Relaxed surfaces of PaBaN2 (P63/mmc)

Miller indices refer to the conventional cell with roughly a = 3.6 Å, c = 12.6 Å. A slab's termination, or an adsorbate's site, needn't be the most stable one. Unless it was free, the lattice is the bulk crystal's, which may come from another functional.

A (0001) slab with Ba beyond the crystal's formula (3 Ba, 4 N and 2 Pa atoms), relaxed in r2SCAN+rVV10:
9
Lattice="3.6195 0 0 -1.8097 3.1346 0 0 0 28.605" pbc="T T F"
Ba 0 2.09 8.05
N 1.81 1.045 10.01
Pa 0 0 11.102
N 0 2.09 12.216
Ba 1.81 1.045 14.302
N 0 2.09 16.389
Pa 0 0 17.503
N 1.81 1.045 18.595
Ba 0 2.09 20.555

A (0001) slab (4 Ba, 8 N and 4 Pa atoms), relaxed in r2SCAN+rVV10:
16
Lattice="3.6195 0 0 0 6.2691 0 0 0 28.605" pbc="T T F"
Ba 1.81 0.768 8.078
N 0 1.993 9.985
N 1.81 5.351 10.191
Pa 1.81 3.182 10.976
Pa 0 0.039 11.204
N 0 4.14 12.142
N 1.81 1.19 12.215
Ba 0 2.143 14.27
Ba 1.81 5.277 14.335
N 0 4.325 16.389
N 1.81 1.005 16.463
Pa 1.81 3.174 17.401
Pa 0 0.047 17.629
N 0 2.217 18.414
N 1.81 5.128 18.62
Ba 0 3.903 20.527
